Relaxed structures from a DFT study of Ru(C6H6)(chd) adsorbed on Ru(0001) precovered with 10.1 H per nm²

They can include metastable forms and reference structures, such as a clean host or a free molecule. Learned potentials proposed many of the starting structures, and made any amorphous part.

A slab (C12H30Ru101), relaxed in rev-vdW-DF2 with the first 50 atoms held:
143
Lattice="13.5531 0 0 -6.7765 11.7373 0 0 0 27.5" pbc="T T F"
Ru 0 1.565 6
Ru 2.711 1.565 6
Ru 5.421 1.565 6
Ru 8.132 1.565 6
Ru 10.842 1.565 6
Ru -1.355 3.912 6
Ru 1.355 3.912 6
Ru 4.066 3.912 6
Ru 6.777 3.912 6
Ru 9.487 3.912 6
Ru -2.711 6.26 6
Ru 0 6.26 6
Ru 2.711 6.26 6
Ru 5.421 6.26 6
Ru 8.132 6.26 6
Ru -4.066 8.607 6
Ru -1.355 8.607 6
Ru 1.355 8.607 6
Ru 4.066 8.607 6
Ru 6.776 8.607 6
Ru -5.421 10.955 6
Ru -2.711 10.955 6
Ru 0 10.955 6
Ru 2.711 10.955 6
Ru 5.421 10.955 6
Ru 1.355 0.782 8.138
Ru 4.066 0.782 8.138
Ru 6.777 0.782 8.138
Ru 9.487 0.782 8.138
Ru 12.198 0.782 8.138
Ru 0 3.13 8.138
Ru 2.711 3.13 8.138
Ru 5.421 3.13 8.138
Ru 8.132 3.13 8.138
Ru 10.843 3.13 8.138
Ru -1.355 5.477 8.138
Ru 1.355 5.477 8.138
Ru 4.066 5.477 8.138
Ru 6.777 5.477 8.138
Ru 9.487 5.477 8.138
Ru -2.711 7.825 8.138
Ru 0 7.825 8.138
Ru 2.711 7.825 8.138
Ru 5.421 7.825 8.138
Ru 8.132 7.825 8.138
Ru -4.066 10.172 8.138
Ru -1.355 10.172 8.138
Ru 1.355 10.172 8.138
Ru 4.066 10.172 8.138
Ru 6.777 10.172 8.138
Ru 0.001 1.563 10.265
Ru 2.714 1.567 10.264
Ru 5.425 1.561 10.263
Ru 8.132 1.569 10.259
Ru 10.845 1.565 10.275
Ru -1.356 3.914 10.265
Ru 1.361 3.909 10.267
Ru 4.066 3.908 10.266
Ru 6.774 3.917 10.254
Ru 9.483 3.915 10.272
Ru -2.717 6.266 10.26
Ru 0 6.256 10.263
Ru 2.714 6.259 10.268
Ru 5.427 6.254 10.263
Ru 8.138 6.261 10.255
Ru -4.065 8.6 10.258
Ru -1.353 8.609 10.267
Ru 1.357 8.604 10.273
Ru 4.069 8.601 10.268
Ru 6.779 8.606 10.265
Ru -5.412 10.954 10.262
Ru -2.715 10.954 10.263
Ru -0.003 10.957 10.267
Ru 2.713 10.953 10.262
Ru 5.428 10.957 10.268
Ru 6.808 0.788 12.346
Ru 8.112 3.099 12.326
Ru 10.835 3.124 12.35
Ru -1.356 5.478 12.317
Ru 6.779 5.458 12.317
Ru 0.006 7.83 12.347
Ru 5.421 7.835 12.345
Ru -4.064 10.167 12.322
Ru -1.326 10.179 12.348
Ru 6.767 10.168 12.346
Ru 1.357 0.759 12.391
Ru 4.086 0.776 12.393
Ru 9.451 0.778 12.363
Ru 12.191 0.783 12.394
Ru -0.02 3.137 12.392
Ru 2.71 3.132 12.389
Ru 5.459 3.122 12.364
Ru 1.337 5.489 12.391
Ru 4.085 5.484 12.393
Ru 9.492 5.452 12.396
Ru -2.683 7.834 12.373
Ru 2.71 7.833 12.393
Ru 8.107 7.838 12.388
Ru 1.354 10.193 12.361
Ru 4.05 10.183 12.389
H 5.424 0.003 13.426
H 1.351 2.34 13.416
H 4.094 2.336 13.416
H -1.366 2.368 13.439
H 9.437 2.375 13.428
H -0.019 4.704 13.433
H 2.714 4.702 13.419
H 5.466 4.684 13.431
H 1.335 7.038 13.436
H 4.093 7.032 13.432
H -0.047 9.385 13.435
H 2.709 9.419 13.436
H 5.471 9.365 13.43
H -6.757 11.717 13.431
H -4.058 11.723 13.426
H 4.04 11.732 13.428
C -3.33 5.809 14.562
C 8.766 5.79 14.56
C -2.614 7.095 14.595
C 8.029 7.063 14.598
C -4.816 8.34 14.576
C -3.356 8.348 14.635
H -2.786 4.911 14.86
H 8.242 4.88 14.856
H 6.973 7.046 14.871
H -1.559 7.095 14.874
H 8.197 9.247 14.854
H -2.833 9.275 14.875
Ru -4.072 7.063 16.327
H -1.775 6.22 17.742
H 7.049 6.811 17.752
C -2.842 6.364 17.951
C 8.119 6.689 17.956
H 10.283 4.268 18.101
H 7.989 4.556 18.168
C -3.269 7.712 18.19
C 8.866 7.892 18.19
H -2.586 8.563 18.238
H 8.417 8.886 18.244
C 10.026 5.196 18.635
C 8.499 5.399 18.66
H 10.428 5.079 19.659
H 8.119 5.421 19.699

A slab (C12H30Ru101), relaxed in rev-vdW-DF2 with the first 50 atoms held:
143
Lattice="13.5531 0 0 -6.7765 11.7373 0 0 0 27.5" pbc="T T F"
Ru 0 1.565 6
Ru 2.711 1.565 6
Ru 5.421 1.565 6
Ru 8.132 1.565 6
Ru 10.842 1.565 6
Ru -1.355 3.912 6
Ru 1.355 3.912 6
Ru 4.066 3.912 6
Ru 6.777 3.912 6
Ru 9.487 3.912 6
Ru -2.711 6.26 6
Ru 0 6.26 6
Ru 2.711 6.26 6
Ru 5.421 6.26 6
Ru 8.132 6.26 6
Ru -4.066 8.607 6
Ru -1.355 8.607 6
Ru 1.355 8.607 6
Ru 4.066 8.607 6
Ru 6.776 8.607 6
Ru -5.421 10.955 6
Ru -2.711 10.955 6
Ru 0 10.955 6
Ru 2.711 10.955 6
Ru 5.421 10.955 6
Ru 1.355 0.782 8.138
Ru 4.066 0.782 8.138
Ru 6.777 0.782 8.138
Ru 9.487 0.782 8.138
Ru 12.198 0.782 8.138
Ru 0 3.13 8.138
Ru 2.711 3.13 8.138
Ru 5.421 3.13 8.138
Ru 8.132 3.13 8.138
Ru 10.843 3.13 8.138
Ru -1.355 5.477 8.138
Ru 1.355 5.477 8.138
Ru 4.066 5.477 8.138
Ru 6.777 5.477 8.138
Ru 9.487 5.477 8.138
Ru -2.711 7.825 8.138
Ru 0 7.825 8.138
Ru 2.711 7.825 8.138
Ru 5.421 7.825 8.138
Ru 8.132 7.825 8.138
Ru -4.066 10.172 8.138
Ru -1.355 10.172 8.138
Ru 1.355 10.172 8.138
Ru 4.066 10.172 8.138
Ru 6.777 10.172 8.138
Ru 0 1.563 10.257
Ru 2.713 1.568 10.256
Ru 5.422 1.563 10.256
Ru 8.132 1.567 10.266
Ru 10.847 1.567 10.27
Ru -1.353 3.914 10.268
Ru 1.362 3.911 10.259
Ru 4.064 3.907 10.272
Ru 6.774 3.918 10.256
Ru 9.485 3.915 10.272
Ru -2.716 6.264 10.26
Ru -0.001 6.256 10.262
Ru 2.715 6.258 10.265
Ru 5.426 6.254 10.264
Ru 8.139 6.262 10.257
Ru -4.067 8.6 10.26
Ru -1.353 8.609 10.266
Ru 1.358 8.603 10.272
Ru 4.069 8.603 10.268
Ru 6.78 8.606 10.267
Ru -5.413 10.956 10.268
Ru -2.715 10.951 10.261
Ru -0.004 10.957 10.271
Ru 2.713 10.954 10.268
Ru 5.427 10.955 10.269
Ru 8.112 3.114 12.328
Ru -1.356 5.474 12.32
Ru 6.778 5.458 12.318
Ru 0.003 7.832 12.345
Ru 5.421 7.834 12.346
Ru -4.066 10.166 12.326
Ru -1.343 10.169 12.346
Ru 6.772 10.166 12.35
Ru 1.357 0.789 12.363
Ru 4.067 0.784 12.389
Ru 6.784 0.803 12.366
Ru 9.472 0.793 12.389
Ru 12.211 0.789 12.393
Ru 0.006 3.123 12.363
Ru 2.684 3.117 12.364
Ru 5.466 3.123 12.365
Ru 10.837 3.13 12.352
Ru 1.34 5.468 12.389
Ru 4.086 5.483 12.393
Ru 9.495 5.451 12.398
Ru -2.684 7.835 12.376
Ru 2.714 7.832 12.393
Ru 8.109 7.838 12.39
Ru 1.355 10.17 12.389
Ru 4.068 10.173 12.387
H 0.024 0.004 13.424
H 2.715 0.01 13.42
H 5.396 0.013 13.42
H 8.13 0.016 13.433
H 10.842 0.007 13.42
H 4.073 2.329 13.408
H -1.341 2.359 13.428
H 9.466 2.393 13.431
H 0.001 4.691 13.428
H 2.7 4.689 13.415
H 5.46 4.682 13.433
H 1.335 7.028 13.422
H 4.09 7.028 13.434
H -0.045 9.369 13.436
H 2.707 9.398 13.439
H 5.476 9.365 13.439
C -3.311 5.819 14.561
C 8.785 5.791 14.566
C -2.603 7.109 14.595
C 8.041 7.06 14.607
C -4.812 8.341 14.582
C -3.352 8.359 14.631
H -2.761 4.923 14.856
H 8.267 4.879 14.865
H 6.986 7.036 14.881
H -1.548 7.116 14.872
H 8.196 9.245 14.859
H -2.835 9.288 14.874
Ru -4.051 7.067 16.33
H -1.731 6.246 17.717
H 7.086 6.768 17.774
C -2.797 6.373 17.937
C 8.159 6.659 17.967
H 10.372 4.269 18.097
H 8.074 4.521 18.139
C -3.242 7.713 18.19
C 8.891 7.87 18.206
H -2.571 8.574 18.24
H 8.426 8.857 18.272
C 10.095 5.193 18.626
C 8.564 5.364 18.649
H 10.499 5.091 19.651
H 8.181 5.358 19.687

A slab (C12H30Ru101), relaxed in rev-vdW-DF2 with the first 50 atoms held:
143
Lattice="13.5531 0 0 -6.7765 11.7373 0 0 0 27.5" pbc="T T F"
Ru 0 1.565 6
Ru 2.711 1.565 6
Ru 5.421 1.565 6
Ru 8.132 1.565 6
Ru 10.842 1.565 6
Ru -1.355 3.912 6
Ru 1.355 3.912 6
Ru 4.066 3.912 6
Ru 6.777 3.912 6
Ru 9.487 3.912 6
Ru -2.711 6.26 6
Ru 0 6.26 6
Ru 2.711 6.26 6
Ru 5.421 6.26 6
Ru 8.132 6.26 6
Ru -4.066 8.607 6
Ru -1.355 8.607 6
Ru 1.355 8.607 6
Ru 4.066 8.607 6
Ru 6.776 8.607 6
Ru -5.421 10.955 6
Ru -2.711 10.955 6
Ru 0 10.955 6
Ru 2.711 10.955 6
Ru 5.421 10.955 6
Ru 1.355 0.782 8.138
Ru 4.066 0.782 8.138
Ru 6.777 0.782 8.138
Ru 9.487 0.782 8.138
Ru 12.198 0.782 8.138
Ru 0 3.13 8.138
Ru 2.711 3.13 8.138
Ru 5.421 3.13 8.138
Ru 8.132 3.13 8.138
Ru 10.843 3.13 8.138
Ru -1.355 5.477 8.138
Ru 1.355 5.477 8.138
Ru 4.066 5.477 8.138
Ru 6.777 5.477 8.138
Ru 9.487 5.477 8.138
Ru -2.711 7.825 8.138
Ru 0 7.825 8.138
Ru 2.711 7.825 8.138
Ru 5.421 7.825 8.138
Ru 8.132 7.825 8.138
Ru -4.066 10.172 8.138
Ru -1.355 10.172 8.138
Ru 1.355 10.172 8.138
Ru 4.066 10.172 8.138
Ru 6.777 10.172 8.138
Ru -4.056 8.605 10.247
Ru 0.001 1.564 10.26
Ru 2.714 1.563 10.264
Ru 5.426 1.562 10.25
Ru 8.125 1.565 10.267
Ru 10.841 1.568 10.269
Ru -1.358 3.914 10.268
Ru 1.362 3.908 10.259
Ru 4.069 3.907 10.268
Ru 6.788 3.906 10.262
Ru 9.48 3.914 10.271
Ru -2.711 6.259 10.261
Ru -0.001 6.256 10.275
Ru 2.712 6.263 10.261
Ru 5.431 6.253 10.274
Ru 8.145 6.257 10.268
Ru -1.359 8.609 10.269
Ru 1.356 8.607 10.265
Ru 4.062 8.608 10.262
Ru 6.784 8.606 10.262
Ru -5.42 10.957 10.256
Ru -2.714 10.953 10.26
Ru -0.004 10.956 10.262
Ru 2.716 10.958 10.275
Ru 5.425 10.951 10.258
Ru 6.762 0.76 12.316
Ru 9.45 0.757 12.33
Ru 5.42 3.102 12.348
Ru -1.348 5.526 12.329
Ru 6.77 5.482 12.34
Ru -2.706 7.825 12.332
Ru 8.144 7.858 12.328
Ru 1.361 0.761 12.386
Ru 4.108 0.78 12.364
Ru 12.198 0.771 12.381
Ru 0.011 3.129 12.38
Ru 2.708 3.13 12.389
Ru 8.123 3.095 12.424
Ru 10.82 3.142 12.371
Ru 1.338 5.49 12.392
Ru 4.064 5.478 12.384
Ru 9.503 5.503 12.407
Ru -0.018 7.819 12.364
Ru 2.708 7.828 12.387
Ru 5.439 7.837 12.386
Ru -4.078 10.147 12.362
Ru -1.343 10.187 12.366
Ru 1.34 10.198 12.366
Ru 4.044 10.184 12.392
Ru 6.796 10.162 12.36
H 10.835 0.018 13.431
H -1.27 2.299 13.357
H 1.359 2.348 13.426
H 4.108 2.321 13.434
H -0.018 4.692 13.424
H 2.709 4.698 13.426
H 5.405 4.673 13.391
H 1.334 7.036 13.433
H 4.076 7.047 13.421
H 6.795 7.094 13.401
H -2.74 9.373 13.418
H -0.017 9.426 13.431
H 2.701 9.412 13.428
H 5.435 9.381 13.419
H -6.764 11.719 13.427
H -4.049 11.71 13.403
C 9.07 2.679 14.572
C 10.372 3.353 14.584
C 10.374 4.818 14.581
C 7.823 3.435 14.668
C 9.135 5.582 14.666
H 9.043 1.607 14.79
H -2.236 5.335 14.781
H 6.91 2.904 14.941
H 9.195 6.639 14.934
H 11.238 2.824 14.983
C 7.906 4.86 14.956
H 6.991 5.42 15.166
Ru 9.193 4.068 16.424
H 8.3 1.796 17.843
H -2.682 5.836 17.864
C 8.865 2.711 18.048
C 10.28 4.934 18.059
H 7.008 3.938 18.234
C 8.1 3.912 18.235
C 8.869 5.117 18.242
H 8.386 6.097 18.244
H 10.738 1.696 18.313
H -1.572 3.646 18.278
C 10.178 2.518 18.785
C 11.014 3.815 18.776
H 9.971 2.191 19.821
H -2.3 4.138 19.806

A slab (C12H30Ru101), relaxed in rev-vdW-DF2 with the first 50 atoms held:
143
Lattice="13.5531 0 0 -6.7765 11.7373 0 0 0 27.5" pbc="T T F"
Ru 0 1.565 6
Ru 2.711 1.565 6
Ru 5.421 1.565 6
Ru 8.132 1.565 6
Ru 10.842 1.565 6
Ru -1.355 3.912 6
Ru 1.355 3.912 6
Ru 4.066 3.912 6
Ru 6.777 3.912 6
Ru 9.487 3.912 6
Ru -2.711 6.26 6
Ru 0 6.26 6
Ru 2.711 6.26 6
Ru 5.421 6.26 6
Ru 8.132 6.26 6
Ru -4.066 8.607 6
Ru -1.355 8.607 6
Ru 1.355 8.607 6
Ru 4.066 8.607 6
Ru 6.776 8.607 6
Ru -5.421 10.955 6
Ru -2.711 10.955 6
Ru 0 10.955 6
Ru 2.711 10.955 6
Ru 5.421 10.955 6
Ru 1.355 0.782 8.138
Ru 4.066 0.782 8.138
Ru 6.777 0.782 8.138
Ru 9.487 0.782 8.138
Ru 12.198 0.782 8.138
Ru 0 3.13 8.138
Ru 2.711 3.13 8.138
Ru 5.421 3.13 8.138
Ru 8.132 3.13 8.138
Ru 10.843 3.13 8.138
Ru -1.355 5.477 8.138
Ru 1.355 5.477 8.138
Ru 4.066 5.477 8.138
Ru 6.777 5.477 8.138
Ru 9.487 5.477 8.138
Ru -2.711 7.825 8.138
Ru 0 7.825 8.138
Ru 2.711 7.825 8.138
Ru 5.421 7.825 8.138
Ru 8.132 7.825 8.138
Ru -4.066 10.172 8.138
Ru -1.355 10.172 8.138
Ru 1.355 10.172 8.138
Ru 4.066 10.172 8.138
Ru 6.777 10.172 8.138
Ru 8.136 6.261 10.248
Ru 0.002 1.564 10.266
Ru 2.713 1.567 10.267
Ru 5.42 1.564 10.26
Ru 8.133 1.567 10.269
Ru 10.848 1.565 10.271
Ru -1.353 3.913 10.258
Ru 1.362 3.91 10.264
Ru 4.065 3.909 10.262
Ru 6.774 3.915 10.262
Ru 9.49 3.915 10.266
Ru -2.711 6.266 10.271
Ru -0.003 6.257 10.255
Ru 2.711 6.256 10.261
Ru 5.425 6.254 10.263
Ru -4.061 8.594 10.268
Ru -1.353 8.598 10.273
Ru 1.359 8.603 10.256
Ru 4.072 8.602 10.269
Ru 6.78 8.605 10.265
Ru -5.415 10.953 10.263
Ru -2.714 10.951 10.263
Ru -0.003 10.956 10.258
Ru 2.712 10.954 10.269
Ru 5.427 10.957 10.275
Ru 8.139 3.116 12.342
Ru 10.853 3.134 12.349
Ru -1.317 5.461 12.306
Ru 1.316 5.5 12.342
Ru 6.779 5.474 12.319
Ru 0.049 7.8 12.337
Ru 5.416 7.838 12.344
Ru -4.065 10.174 12.322
Ru -1.341 10.184 12.348
Ru 6.771 10.166 12.347
Ru 1.354 0.757 12.391
Ru 4.069 0.754 12.389
Ru 6.787 0.751 12.388
Ru 9.493 0.779 12.388
Ru 12.194 0.781 12.395
Ru 2.691 3.139 12.392
Ru 5.441 3.137 12.386
Ru -0.009 3.158 12.365
Ru 9.485 5.449 12.389
Ru 4.063 5.496 12.392
Ru -2.692 7.82 12.434
Ru 2.681 7.823 12.361
Ru 8.104 7.836 12.387
Ru 1.356 10.155 12.351
Ru 4.065 10.169 12.389
H 10.839 0 13.441
H 4.069 2.347 13.401
H -1.356 2.406 13.432
H 1.348 2.362 13.418
H 6.781 2.362 13.419
H 9.487 2.404 13.428
H 2.69 4.718 13.412
H 5.428 4.703 13.422
H 4.066 7.025 13.425
H -1.16 8.695 13.382
H 2.661 9.367 13.433
H 5.461 9.359 13.439
H -6.76 11.726 13.435
H -4.067 11.72 13.439
H 1.345 11.719 13.429
H -1.351 11.72 13.452
C 8.628 5.702 14.541
C 10.084 5.735 14.602
C 7.884 6.973 14.574
C 8.587 8.254 14.6
C -2.765 7.018 14.674
C -3.516 8.26 14.745
H 8.103 4.783 14.802
H 6.82 6.948 14.815
H 10.627 4.831 14.88
H 8.032 9.152 14.876
H -1.716 7.01 14.971
H -3.005 9.192 14.989
Ru 9.269 6.939 16.357
H 6.78 6.868 17.705
H -2.109 5.893 17.825
C 7.829 6.655 17.939
C -3.166 6.12 18.004
H 9.791 4.062 18.116
H 7.527 4.536 18.092
C 8.664 7.789 18.217
C -3.491 7.494 18.254
H -2.744 8.287 18.337
H 8.295 8.815 18.275
C 8.081 5.324 18.625
C 9.588 5.003 18.651
H 7.665 5.353 19.649
H 9.943 4.848 19.686

A slab (C12H30Ru101), relaxed in rev-vdW-DF2 with the first 50 atoms held:
143
Lattice="13.5531 0 0 -6.7765 11.7373 0 0 0 27.5" pbc="T T F"
Ru 0 1.565 6
Ru 2.711 1.565 6
Ru 5.421 1.565 6
Ru 8.132 1.565 6
Ru 10.842 1.565 6
Ru -1.355 3.912 6
Ru 1.355 3.912 6
Ru 4.066 3.912 6
Ru 6.777 3.912 6
Ru 9.487 3.912 6
Ru -2.711 6.26 6
Ru 0 6.26 6
Ru 2.711 6.26 6
Ru 5.421 6.26 6
Ru 8.132 6.26 6
Ru -4.066 8.607 6
Ru -1.355 8.607 6
Ru 1.355 8.607 6
Ru 4.066 8.607 6
Ru 6.776 8.607 6
Ru -5.421 10.955 6
Ru -2.711 10.955 6
Ru 0 10.955 6
Ru 2.711 10.955 6
Ru 5.421 10.955 6
Ru 1.355 0.782 8.138
Ru 4.066 0.782 8.138
Ru 6.777 0.782 8.138
Ru 9.487 0.782 8.138
Ru 12.198 0.782 8.138
Ru 0 3.13 8.138
Ru 2.711 3.13 8.138
Ru 5.421 3.13 8.138
Ru 8.132 3.13 8.138
Ru 10.843 3.13 8.138
Ru -1.355 5.477 8.138
Ru 1.355 5.477 8.138
Ru 4.066 5.477 8.138
Ru 6.777 5.477 8.138
Ru 9.487 5.477 8.138
Ru -2.711 7.825 8.138
Ru 0 7.825 8.138
Ru 2.711 7.825 8.138
Ru 5.421 7.825 8.138
Ru 8.132 7.825 8.138
Ru -4.066 10.172 8.138
Ru -1.355 10.172 8.138
Ru 1.355 10.172 8.138
Ru 4.066 10.172 8.138
Ru 6.777 10.172 8.138
Ru -0.005 1.57 10.255
Ru 2.71 1.561 10.257
Ru 5.425 1.563 10.268
Ru 8.135 1.567 10.261
Ru 10.844 1.558 10.271
Ru -1.352 3.912 10.263
Ru 1.365 3.91 10.254
Ru 4.064 3.914 10.27
Ru 6.775 3.913 10.268
Ru 9.491 3.911 10.261
Ru -2.711 6.257 10.271
Ru -0.001 6.26 10.258
Ru 2.708 6.26 10.263
Ru 5.425 6.254 10.259
Ru 8.136 6.261 10.258
Ru -4.064 8.608 10.268
Ru -1.356 8.606 10.265
Ru 1.361 8.608 10.273
Ru 4.071 8.602 10.262
Ru 6.77 8.609 10.262
Ru -5.419 10.957 10.257
Ru -2.712 10.959 10.272
Ru 0.001 10.95 10.262
Ru 2.714 10.954 10.259
Ru 5.43 10.952 10.261
Ru 1.34 0.785 12.337
Ru 0.022 3.13 12.339
Ru 2.711 3.105 12.343
Ru 6.797 5.49 12.343
Ru 5.436 7.804 12.345
Ru 8.107 7.822 12.341
Ru 6.809 10.159 12.343
Ru 4.047 0.822 12.369
Ru 6.789 0.776 12.369
Ru 9.462 0.771 12.365
Ru 12.24 0.778 12.365
Ru 5.416 3.134 12.368
Ru 8.13 3.134 12.362
Ru 10.853 3.148 12.395
Ru -1.334 5.468 12.364
Ru 1.349 5.454 12.362
Ru 4.079 5.498 12.368
Ru 9.446 5.475 12.368
Ru -2.731 7.834 12.396
Ru 0.005 7.801 12.392
Ru 2.738 7.809 12.367
Ru -4.095 10.171 12.367
Ru -1.343 10.181 12.386
Ru 1.359 10.201 12.367
Ru 4.073 10.17 12.391
H 2.663 0.032 13.424
H 5.416 0.012 13.403
H -1.312 2.346 13.42
H 6.772 2.358 13.416
H 9.484 2.362 13.415
H 2.688 4.673 13.408
H 5.421 4.727 13.421
H 10.84 4.678 13.423
H -1.342 7.035 13.429
H 1.362 7.019 13.421
H 9.441 7.042 13.427
H -2.732 9.39 13.423
H -0.003 9.39 13.401
H 2.748 9.386 13.413
H 5.441 9.385 13.413
H 4.077 11.718 13.409
H 2.82 10.977 15.702
H 8.377 1.441 15.829
C 1.736 10.997 15.827
C 7.825 0.503 15.917
H 1.56 8.835 16.002
C 1.02 9.784 16.004
C 6.411 0.522 16.078
H 5.878 1.472 16.137
C -0.392 9.791 16.191
C -1.072 11.038 16.241
H -0.938 8.856 16.317
H -2.148 11.06 16.426
Ru 0.568 11.078 17.748
H 2.508 9.421 19.017
H 9.636 0.175 19.239
C 1.654 10.037 19.32
C 1.883 11.45 19.398
H 5.328 0.313 19.509
C 7.476 0.499 19.545
H 7.506 1.59 19.505
C -0.517 11.48 19.589
H 0.426 8.364 19.864
H -1.492 9.638 20.099
C 0.671 9.362 20.258
C -0.606 10.21 20.416
H 1.154 9.195 21.239
H -0.774 10.473 21.477

A slab (C12H30Ru101), relaxed in rev-vdW-DF2 with the first 50 atoms held:
143
Lattice="13.5531 0 0 -6.7765 11.7373 0 0 0 27.5" pbc="T T F"
Ru 0 1.565 6
Ru 2.711 1.565 6
Ru 5.421 1.565 6
Ru 8.132 1.565 6
Ru 10.842 1.565 6
Ru -1.355 3.912 6
Ru 1.355 3.912 6
Ru 4.066 3.912 6
Ru 6.776 3.912 6
Ru 9.487 3.912 6
Ru -2.711 6.26 6
Ru 0 6.26 6
Ru 2.711 6.26 6
Ru 5.421 6.26 6
Ru 8.132 6.26 6
Ru -4.066 8.607 6
Ru -1.355 8.607 6
Ru 1.355 8.607 6
Ru 4.066 8.607 6
Ru 6.776 8.607 6
Ru -5.421 10.955 6
Ru -2.711 10.955 6
Ru 0 10.955 6
Ru 2.711 10.955 6
Ru 5.421 10.955 6
Ru 1.355 0.782 8.138
Ru 4.066 0.782 8.138
Ru 6.776 0.782 8.138
Ru 9.487 0.782 8.138
Ru 12.198 0.782 8.138
Ru 0 3.13 8.138
Ru 2.711 3.13 8.138
Ru 5.421 3.13 8.138
Ru 8.132 3.13 8.138
Ru 10.842 3.13 8.138
Ru -1.355 5.477 8.138
Ru 1.355 5.477 8.138
Ru 4.066 5.477 8.138
Ru 6.776 5.477 8.138
Ru 9.487 5.477 8.138
Ru -2.711 7.825 8.138
Ru 0 7.825 8.138
Ru 2.711 7.825 8.138
Ru 5.421 7.825 8.138
Ru 8.132 7.825 8.138
Ru -4.066 10.172 8.138
Ru -1.355 10.172 8.138
Ru 1.355 10.172 8.138
Ru 4.066 10.172 8.138
Ru 6.776 10.172 8.138
Ru -0.005 1.569 10.256
Ru 2.709 1.561 10.256
Ru 5.424 1.563 10.268
Ru 8.136 1.566 10.261
Ru 10.844 1.558 10.271
Ru -1.352 3.912 10.263
Ru 1.365 3.91 10.254
Ru 4.064 3.913 10.27
Ru 6.775 3.912 10.268
Ru 9.491 3.911 10.261
Ru -2.711 6.256 10.271
Ru -0.001 6.26 10.258
Ru 2.708 6.26 10.264
Ru 5.425 6.254 10.259
Ru 8.136 6.261 10.258
Ru -4.065 8.607 10.268
Ru -1.356 8.605 10.265
Ru 1.361 8.608 10.273
Ru 4.071 8.602 10.262
Ru 6.77 8.609 10.263
Ru 0.001 10.95 10.262
Ru -5.419 10.957 10.257
Ru -2.712 10.958 10.272
Ru 2.714 10.954 10.26
Ru 5.429 10.951 10.262
Ru 1.34 0.784 12.337
Ru 0.022 3.13 12.339
Ru 2.711 3.105 12.343
Ru 6.796 5.49 12.343
Ru 5.436 7.804 12.345
Ru 8.106 7.822 12.341
Ru 6.809 10.159 12.343
Ru 4.046 0.822 12.368
Ru 6.79 0.775 12.369
Ru 9.462 0.77 12.366
Ru 12.239 0.778 12.366
Ru 5.416 3.134 12.368
Ru 8.13 3.134 12.362
Ru 10.853 3.148 12.396
Ru -1.335 5.468 12.364
Ru 1.348 5.454 12.362
Ru 4.079 5.498 12.368
Ru 9.445 5.475 12.367
Ru -2.731 7.834 12.396
Ru 0.004 7.8 12.392
Ru 2.738 7.809 12.367
Ru -4.095 10.171 12.367
Ru -1.343 10.18 12.386
Ru 1.359 10.2 12.369
Ru 4.072 10.17 12.394
H 2.663 0.032 13.425
H 5.412 0.012 13.396
H -1.313 2.346 13.421
H 6.772 2.36 13.415
H 9.484 2.362 13.415
H 2.688 4.673 13.408
H 5.421 4.727 13.422
H 10.84 4.678 13.423
H -1.342 7.035 13.429
H 1.361 7.018 13.422
H 9.441 7.041 13.428
H -2.733 9.389 13.423
H 0 9.391 13.403
H 2.746 9.389 13.418
H 5.44 9.384 13.414
H 4.074 11.718 13.412
H 8.42 1.383 15.841
H 2.737 10.852 15.84
C 7.81 0.482 15.923
C 1.652 10.938 15.911
C 6.393 0.586 16.014
H 5.917 1.568 16.025
H 1.337 8.797 16.145
C 0.857 9.775 16.086
C -0.565 9.869 16.18
C -1.174 11.149 16.153
H -1.17 8.97 16.299
H -2.256 11.237 16.265
Ru 0.37 11.149 17.76
H 5.263 0.899 19.291
H 1.792 9.188 19.271
H 7.665 1.672 19.429
H 2.666 11.552 19.42
C 6.037 0.146 19.479
C 7.39 0.619 19.512
C 1.074 9.992 19.467
C 1.602 11.323 19.507
H -0.545 8.668 19.943
H -2.14 10.342 19.998
C -0.11 9.601 20.332
C -1.169 10.72 20.354
H 0.24 9.373 21.357
H -1.34 11.08 21.386
